Relaxed structures from a DFT study of the reaction Cl* + H* → HCl(g) (recombinative desorption) at the two atoms of one dimer (Si-Cl and Si-H) on otherwise H-covered Si(001)-2×1, strained by +1.5% in its plane

They can include metastable forms and reference structures, such as a clean host or a free molecule. Learned potentials proposed many of the starting structures, and made any amorphous part.

A slab (ClH47Si112), relaxed in r2SCAN+rVV10 with the first 64 atoms held:
160
Lattice="15.6054 0 0 0 15.6054 0 0 0 25" pbc="T T F"
H 1.951 0.807 6
H 5.852 0.807 6
H 9.753 0.807 6
H 13.655 0.807 6
H 1.951 3.094 6
H 5.852 3.094 6
H 9.753 3.094 6
H 13.655 3.094 6
H 1.951 4.708 6
H 5.852 4.708 6
H 9.753 4.708 6
H 13.655 4.708 6
H 1.951 6.996 6
H 5.852 6.996 6
H 9.753 6.996 6
H 13.655 6.996 6
H 1.951 8.61 6
H 5.852 8.61 6
H 9.753 8.61 6
H 13.655 8.61 6
H 1.951 10.897 6
H 5.852 10.897 6
H 9.753 10.897 6
H 13.655 10.897 6
H 1.951 12.511 6
H 5.852 12.511 6
H 9.753 12.511 6
H 13.655 12.511 6
H 1.951 14.798 6
H 5.852 14.798 6
H 9.753 14.798 6
H 13.655 14.798 6
Si 1.951 1.951 6.955
Si 5.852 1.951 6.955
Si 9.753 1.951 6.955
Si 13.655 1.951 6.955
Si 1.951 5.852 6.955
Si 5.852 5.852 6.955
Si 9.753 5.852 6.955
Si 13.655 5.852 6.955
Si 1.951 9.753 6.955
Si 5.852 9.753 6.955
Si 9.753 9.753 6.955
Si 13.655 9.753 6.955
Si 1.951 13.655 6.955
Si 5.852 13.655 6.955
Si 9.753 13.655 6.955
Si 13.655 13.655 6.955
Si 0 1.951 8.3
Si 3.901 1.951 8.3
Si 7.803 1.951 8.3
Si 11.704 1.951 8.3
Si 0 5.852 8.3
Si 3.901 5.852 8.3
Si 7.803 5.852 8.3
Si 11.704 5.852 8.3
Si 0 9.753 8.3
Si 3.901 9.753 8.3
Si 7.803 9.753 8.3
Si 11.704 9.753 8.3
Si 0 13.655 8.3
Si 3.901 13.655 8.3
Si 7.803 13.655 8.3
Si 11.704 13.655 8.3
Si 3.935 0 9.643
Si 7.77 0 9.643
Si 11.737 0 9.643
Si 15.572 0 9.643
Si 3.933 3.901 9.641
Si 7.769 3.902 9.642
Si 11.737 3.902 9.643
Si 15.572 3.901 9.642
Si 3.933 7.803 9.642
Si 7.769 7.803 9.642
Si 11.739 7.803 9.641
Si 15.573 7.803 9.642
Si 3.933 11.704 9.641
Si 7.769 11.704 9.643
Si 11.737 11.704 9.643
Si 15.572 11.704 9.642
Si 1.951 0 10.897
Si 9.753 0 10.897
Si 1.951 3.901 10.897
Si 9.753 3.902 10.897
Si 1.951 7.803 10.897
Si 9.755 7.803 10.893
Si 1.95 11.704 10.897
Si 9.753 11.704 10.897
Si 5.852 0 11.075
Si 13.655 0 11.074
Si 5.85 3.9 11.072
Si 13.655 3.901 11.074
Si 5.851 7.803 11.072
Si 13.656 7.803 11.074
Si 5.85 11.706 11.072
Si 13.655 11.704 11.074
Si 1.951 1.951 12.194
Si 9.753 1.951 12.195
Si 1.952 5.852 12.194
Si 9.758 5.855 12.193
Si 1.952 9.753 12.194
Si 9.758 9.75 12.193
Si 1.951 13.655 12.194
Si 9.753 13.654 12.195
Si 5.852 1.951 12.465
Si 13.655 1.951 12.465
Si 5.846 5.851 12.46
Si 13.658 5.851 12.464
Si 5.846 9.755 12.46
Si 13.658 9.754 12.464
Si 5.852 13.655 12.465
Si 13.655 13.655 12.465
Si 0.12 1.951 13.682
Si 3.782 1.951 13.682
Si 7.922 1.952 13.683
Si 11.584 1.951 13.683
Si 7.916 5.843 13.671
Si 0.121 5.852 13.683
Si 3.781 5.852 13.684
Si 11.589 5.851 13.683
Si 0.121 9.753 13.683
Si 3.781 9.753 13.684
Si 7.916 9.763 13.672
Si 11.589 9.754 13.683
Si 0.12 13.654 13.682
Si 3.782 13.655 13.682
Si 7.922 13.653 13.683
Si 11.584 13.654 13.682
Si 8.548 7.803 14.845
Si 0.743 0 14.879
Si 3.158 0 14.879
Si 8.545 0 14.88
Si 10.96 0 14.88
Si 0.744 3.901 14.88
Si 3.159 3.901 14.881
Si 8.547 3.903 14.883
Si 10.962 3.902 14.881
Si 0.746 7.803 14.88
Si 3.161 7.803 14.883
Si 10.967 7.803 14.877
Si 0.744 11.704 14.88
Si 3.159 11.704 14.881
Si 8.546 11.703 14.883
Si 10.961 11.703 14.881
H 0.229 0 16.281
H 3.672 0.001 16.281
H 8.032 -0.001 16.282
H 11.474 0 16.282
H 0.228 3.901 16.281
H 3.673 3.901 16.283
H 8.028 3.909 16.282
H 11.476 3.903 16.283
H 0.23 7.802 16.281
H 3.675 7.803 16.285
H 11.44 7.803 16.292
H 0.229 11.703 16.282
H 3.674 11.705 16.282
H 8.028 11.697 16.282
H 11.475 11.703 16.283
Cl 7.805 7.802 16.794

A slab (H46Si112), relaxed in r2SCAN+rVV10 with the first 64 atoms held:
158
Lattice="15.6054 0 0 0 15.6054 0 0 0 25" pbc="T T F"
H 1.951 0.807 6
H 5.852 0.807 6
H 9.753 0.807 6
H 13.655 0.807 6
H 1.951 3.094 6
H 5.852 3.094 6
H 9.753 3.094 6
H 13.655 3.094 6
H 1.951 4.708 6
H 5.852 4.708 6
H 9.753 4.708 6
H 13.655 4.708 6
H 1.951 6.996 6
H 5.852 6.996 6
H 9.753 6.996 6
H 13.655 6.996 6
H 1.951 8.61 6
H 5.852 8.61 6
H 9.753 8.61 6
H 13.655 8.61 6
H 1.951 10.897 6
H 5.852 10.897 6
H 9.753 10.897 6
H 13.655 10.897 6
H 1.951 12.511 6
H 5.852 12.511 6
H 9.753 12.511 6
H 13.655 12.511 6
H 1.951 14.798 6
H 5.852 14.798 6
H 9.753 14.798 6
H 13.655 14.798 6
Si 1.951 1.951 6.955
Si 5.852 1.951 6.955
Si 9.753 1.951 6.955
Si 13.655 1.951 6.955
Si 1.951 5.852 6.955
Si 5.852 5.852 6.955
Si 9.753 5.852 6.955
Si 13.655 5.852 6.955
Si 1.951 9.753 6.955
Si 5.852 9.753 6.955
Si 9.753 9.753 6.955
Si 13.655 9.753 6.955
Si 1.951 13.655 6.955
Si 5.852 13.655 6.955
Si 9.753 13.655 6.955
Si 13.655 13.655 6.955
Si 0 1.951 8.3
Si 3.901 1.951 8.3
Si 7.803 1.951 8.3
Si 11.704 1.951 8.3
Si 0 5.852 8.3
Si 3.901 5.852 8.3
Si 7.803 5.852 8.3
Si 11.704 5.852 8.3
Si 0 9.753 8.3
Si 3.901 9.753 8.3
Si 7.803 9.753 8.3
Si 11.704 9.753 8.3
Si 0 13.655 8.3
Si 3.901 13.655 8.3
Si 7.803 13.655 8.3
Si 11.704 13.655 8.3
Si 3.934 0 9.642
Si 7.77 0 9.642
Si 11.737 0 9.642
Si 15.573 0 9.642
Si 3.934 3.901 9.642
Si 7.768 3.9 9.638
Si 11.739 3.899 9.637
Si 15.573 3.901 9.642
Si 3.937 7.803 9.645
Si 7.776 7.803 9.649
Si 11.729 7.803 9.649
Si 15.57 7.803 9.645
Si 3.934 11.704 9.642
Si 7.768 11.706 9.638
Si 11.739 11.706 9.637
Si 15.573 11.704 9.642
Si 1.951 0 10.896
Si 9.753 0 10.895
Si 1.951 3.901 10.897
Si 9.754 3.891 10.883
Si 1.951 7.803 10.897
Si 9.753 7.803 10.923
Si 1.951 11.704 10.897
Si 9.754 11.714 10.883
Si 5.852 0 11.073
Si 13.655 0 11.072
Si 5.852 3.9 11.073
Si 13.655 3.899 11.072
Si 5.857 7.803 11.08
Si 13.65 7.803 11.079
Si 5.852 11.706 11.072
Si 13.655 11.706 11.073
Si 9.753 1.95 12.186
Si 1.951 1.95 12.194
Si 9.752 5.832 12.198
Si 1.951 5.852 12.194
Si 1.951 9.754 12.194
Si 9.752 9.773 12.199
Si 1.951 13.655 12.194
Si 9.753 13.656 12.186
Si 13.655 1.95 12.464
Si 5.852 1.95 12.464
Si 5.848 5.847 12.468
Si 13.66 5.847 12.467
Si 5.848 9.759 12.468
Si 13.66 9.758 12.467
Si 5.852 13.656 12.464
Si 13.655 13.656 12.464
Si 7.924 1.945 13.676
Si 11.583 1.945 13.676
Si 0.12 1.95 13.682
Si 3.782 1.95 13.682
Si 7.916 5.817 13.69
Si 11.592 5.815 13.686
Si 0.122 5.851 13.684
Si 3.78 5.851 13.684
Si 0.122 9.755 13.685
Si 3.779 9.755 13.684
Si 7.915 9.789 13.69
Si 11.592 9.791 13.687
Si 0.119 13.655 13.682
Si 3.782 13.655 13.682
Si 7.924 13.661 13.676
Si 11.583 13.661 13.676
Si 8.594 7.804 14.748
Si 10.89 7.803 14.717
Si 0.743 0 14.88
Si 3.158 0 14.88
Si 8.546 0 14.875
Si 10.959 0 14.875
Si 0.744 3.899 14.881
Si 3.158 3.9 14.881
Si 8.545 3.878 14.896
Si 10.959 3.877 14.894
Si 0.744 7.803 14.881
Si 3.159 7.803 14.881
Si 0.743 11.706 14.881
Si 3.158 11.706 14.881
Si 8.545 11.728 14.896
Si 10.958 11.729 14.895
H 0.229 0 16.282
H 3.672 0 16.282
H 8.029 0 16.276
H 11.477 0 16.276
H 0.229 3.899 16.283
H 3.673 3.9 16.283
H 8.027 3.872 16.296
H 11.479 3.874 16.294
H 0.229 7.802 16.283
H 3.674 7.803 16.282
H 0.228 11.706 16.283
H 3.672 11.706 16.283
H 8.027 11.733 16.296
H 11.479 11.732 16.294

A slab (H46Si112), relaxed in r2SCAN+rVV10 with the first 64 atoms held:
158
Lattice="15.6054 0 0 0 15.6054 0 0 0 25" pbc="T T F"
H 1.951 0.807 6
H 5.852 0.807 6
H 9.753 0.807 6
H 13.655 0.807 6
H 1.951 3.094 6
H 5.852 3.094 6
H 9.753 3.094 6
H 13.655 3.094 6
H 1.951 4.708 6
H 5.852 4.708 6
H 9.753 4.708 6
H 13.655 4.708 6
H 1.951 6.996 6
H 5.852 6.996 6
H 9.753 6.996 6
H 13.655 6.996 6
H 1.951 8.61 6
H 5.852 8.61 6
H 9.753 8.61 6
H 13.655 8.61 6
H 1.951 10.897 6
H 5.852 10.897 6
H 9.753 10.897 6
H 13.655 10.897 6
H 1.951 12.511 6
H 5.852 12.511 6
H 9.753 12.511 6
H 13.655 12.511 6
H 1.951 14.798 6
H 5.852 14.798 6
H 9.753 14.798 6
H 13.655 14.798 6
Si 1.951 1.951 6.955
Si 5.852 1.951 6.955
Si 9.753 1.951 6.955
Si 13.655 1.951 6.955
Si 1.951 5.852 6.955
Si 5.852 5.852 6.955
Si 9.753 5.852 6.955
Si 13.655 5.852 6.955
Si 1.951 9.753 6.955
Si 5.852 9.753 6.955
Si 9.753 9.753 6.955
Si 13.655 9.753 6.955
Si 1.951 13.655 6.955
Si 5.852 13.655 6.955
Si 9.753 13.655 6.955
Si 13.655 13.655 6.955
Si 0 1.951 8.3
Si 3.901 1.951 8.3
Si 7.803 1.951 8.3
Si 11.704 1.951 8.3
Si 0 5.852 8.3
Si 3.901 5.852 8.3
Si 7.803 5.852 8.3
Si 11.704 5.852 8.3
Si 0 9.753 8.3
Si 3.901 9.753 8.3
Si 7.803 9.753 8.3
Si 11.704 9.753 8.3
Si 0 13.655 8.3
Si 3.901 13.655 8.3
Si 7.803 13.655 8.3
Si 11.704 13.655 8.3
Si 3.936 0 9.643
Si 7.771 0 9.643
Si 11.738 0 9.642
Si 15.574 0 9.641
Si 3.931 3.901 9.642
Si 7.763 3.898 9.635
Si 11.737 3.901 9.64
Si 15.568 3.902 9.644
Si 3.936 7.803 9.644
Si 7.781 7.803 9.649
Si 11.74 7.803 9.646
Si 15.571 7.803 9.644
Si 3.931 11.704 9.642
Si 7.764 11.707 9.634
Si 11.737 11.705 9.64
Si 15.569 11.703 9.644
Si 1.952 0 10.896
Si 9.755 0 10.896
Si 1.948 3.902 10.897
Si 9.746 3.888 10.879
Si 1.951 7.803 10.897
Si 9.764 7.803 10.916
Si 1.948 11.704 10.897
Si 9.746 11.717 10.879
Si 5.855 0 11.075
Si 13.658 0 11.07
Si 5.85 3.897 11.07
Si 13.651 3.905 11.08
Si 5.86 7.802 11.075
Si 13.656 7.803 11.082
Si 5.85 11.708 11.07
Si 13.651 11.7 11.08
Si 9.757 1.95 12.188
Si 1.952 1.951 12.193
Si 9.779 5.831 12.193
Si 1.95 5.852 12.194
Si 1.95 9.753 12.194
Si 9.78 9.774 12.193
Si 1.952 13.655 12.193
Si 9.757 13.655 12.187
Si 13.657 1.949 12.461
Si 5.855 1.951 12.467
Si 5.845 5.848 12.461
Si 13.648 5.854 12.478
Si 5.845 9.757 12.46
Si 13.648 9.751 12.479
Si 5.855 13.654 12.467
Si 13.657 13.656 12.461
Si 7.93 1.947 13.68
Si 11.589 1.949 13.675
Si 0.12 1.951 13.681
Si 3.783 1.95 13.682
Si 7.913 5.793 13.68
Si 0.12 5.853 13.684
Si 3.78 5.85 13.684
Si 11.581 5.879 13.711
Si 11.581 9.727 13.711
Si 0.12 9.752 13.684
Si 3.78 9.755 13.684
Si 7.913 9.812 13.68
Si 0.12 13.655 13.681
Si 3.783 13.655 13.682
Si 7.93 13.659 13.68
Si 11.589 13.656 13.675
Si 8.855 7.803 14.424
Si 0.744 0 14.878
Si 3.159 0 14.879
Si 8.555 0 14.877
Si 10.968 0 14.872
Si 0.743 3.901 14.88
Si 3.158 3.899 14.881
Si 8.582 3.874 14.897
Si 10.994 3.898 14.883
Si 0.746 7.803 14.882
Si 3.161 7.803 14.88
Si 0.743 11.704 14.88
Si 3.158 11.706 14.88
Si 8.582 11.731 14.897
Si 10.994 11.707 14.883
Si 11.061 7.803 15.016
H 0.231 0 16.281
H 3.673 0 16.281
H 8.039 0 16.278
H 11.485 0 16.273
H 0.23 3.899 16.282
H 3.673 3.901 16.282
H 8.049 3.89 16.291
H 11.496 3.876 16.289
H 0.235 7.802 16.285
H 3.68 7.803 16.281
H 0.23 11.706 16.282
H 3.674 11.705 16.282
H 8.05 11.714 16.291
H 11.496 11.73 16.29

A slab (H46Si112), relaxed in r2SCAN+rVV10 with the first 64 atoms held:
158
Lattice="15.6054 0 0 0 15.6054 0 0 0 25" pbc="T T F"
H 1.951 0.807 6
H 5.852 0.807 6
H 9.753 0.807 6
H 13.655 0.807 6
H 1.951 3.094 6
H 5.852 3.094 6
H 9.753 3.094 6
H 13.655 3.094 6
H 1.951 4.708 6
H 5.852 4.708 6
H 9.753 4.708 6
H 13.655 4.708 6
H 1.951 6.996 6
H 5.852 6.996 6
H 9.753 6.996 6
H 13.655 6.996 6
H 1.951 8.61 6
H 5.852 8.61 6
H 9.753 8.61 6
H 13.655 8.61 6
H 1.951 10.897 6
H 5.852 10.897 6
H 9.753 10.897 6
H 13.655 10.897 6
H 1.951 12.511 6
H 5.852 12.511 6
H 9.753 12.511 6
H 13.655 12.511 6
H 1.951 14.798 6
H 5.852 14.798 6
H 9.753 14.798 6
H 13.655 14.798 6
Si 1.951 1.951 6.955
Si 5.852 1.951 6.955
Si 9.753 1.951 6.955
Si 13.655 1.951 6.955
Si 1.951 5.852 6.955
Si 5.852 5.852 6.955
Si 9.753 5.852 6.955
Si 13.655 5.852 6.955
Si 1.951 9.753 6.955
Si 5.852 9.753 6.955
Si 9.753 9.753 6.955
Si 13.655 9.753 6.955
Si 1.951 13.655 6.955
Si 5.852 13.655 6.955
Si 9.753 13.655 6.955
Si 13.655 13.655 6.955
Si 0 1.951 8.3
Si 3.901 1.951 8.3
Si 7.803 1.951 8.3
Si 11.704 1.951 8.3
Si 0 5.852 8.3
Si 3.901 5.852 8.3
Si 7.803 5.852 8.3
Si 11.704 5.852 8.3
Si 0 9.753 8.3
Si 3.901 9.753 8.3
Si 7.803 9.753 8.3
Si 11.704 9.753 8.3
Si 0 13.655 8.3
Si 3.901 13.655 8.3
Si 7.803 13.655 8.3
Si 11.704 13.655 8.3
Si 3.932 0 9.641
Si 7.769 0 9.642
Si 11.735 0 9.643
Si 15.571 0 9.643
Si 3.938 3.902 9.644
Si 7.769 3.901 9.64
Si 11.743 3.898 9.635
Si 15.576 3.901 9.642
Si 3.936 7.803 9.644
Si 7.767 7.803 9.646
Si 11.725 7.803 9.649
Si 15.57 7.803 9.644
Si 3.938 11.703 9.644
Si 7.77 11.705 9.639
Si 11.743 11.707 9.635
Si 15.576 11.704 9.642
Si 1.949 0 10.896
Si 9.752 0 10.896
Si 1.953 3.902 10.897
Si 9.761 3.888 10.879
Si 1.95 7.803 10.897
Si 9.743 7.803 10.917
Si 1.953 11.704 10.897
Si 9.761 11.717 10.879
Si 5.849 0 11.07
Si 13.652 0 11.075
Si 5.856 3.906 11.08
Si 13.656 3.897 11.07
Si 5.851 7.803 11.082
Si 13.647 7.803 11.075
Si 5.856 11.7 11.08
Si 13.656 11.709 11.07
Si 1.95 1.951 12.193
Si 9.75 1.95 12.187
Si 9.727 5.831 12.193
Si 1.952 5.852 12.194
Si 1.952 9.754 12.194
Si 9.727 9.775 12.193
Si 1.95 13.655 12.193
Si 9.75 13.655 12.187
Si 5.85 1.95 12.461
Si 13.652 1.951 12.467
Si 13.661 5.848 12.461
Si 5.859 5.854 12.479
Si 5.859 9.751 12.478
Si 13.661 9.758 12.461
Si 5.85 13.656 12.461
Si 13.652 13.655 12.467
Si 7.918 1.949 13.675
Si 11.577 1.947 13.68
Si 0.118 1.951 13.682
Si 3.781 1.951 13.681
Si 11.593 5.793 13.68
Si 0.122 5.85 13.684
Si 3.782 5.853 13.684
Si 7.926 5.878 13.711
Si 7.926 9.727 13.711
Si 0.122 9.755 13.684
Si 3.782 9.753 13.684
Si 11.593 9.813 13.681
Si 0.118 13.655 13.682
Si 3.781 13.655 13.681
Si 7.918 13.656 13.675
Si 11.577 13.659 13.68
Si 10.653 7.803 14.424
Si 0.743 0 14.879
Si 3.158 0 14.878
Si 8.539 0 14.872
Si 10.952 0 14.877
Si 0.744 3.899 14.881
Si 3.159 3.901 14.88
Si 8.513 3.898 14.884
Si 10.925 3.873 14.898
Si 0.741 7.803 14.88
Si 3.156 7.803 14.882
Si 0.744 11.706 14.881
Si 3.159 11.704 14.879
Si 8.513 11.708 14.884
Si 10.925 11.732 14.897
Si 8.448 7.803 15.014
H 0.228 0 16.281
H 3.671 0.001 16.281
H 8.022 0 16.273
H 11.468 0.001 16.278
H 0.228 3.9 16.282
H 3.671 3.9 16.282
H 8.011 3.876 16.29
H 11.457 3.89 16.292
H 0.222 7.803 16.281
H 3.668 7.803 16.285
H 0.228 11.705 16.282
H 3.671 11.707 16.282
H 8.012 11.729 16.29
H 11.457 11.716 16.292
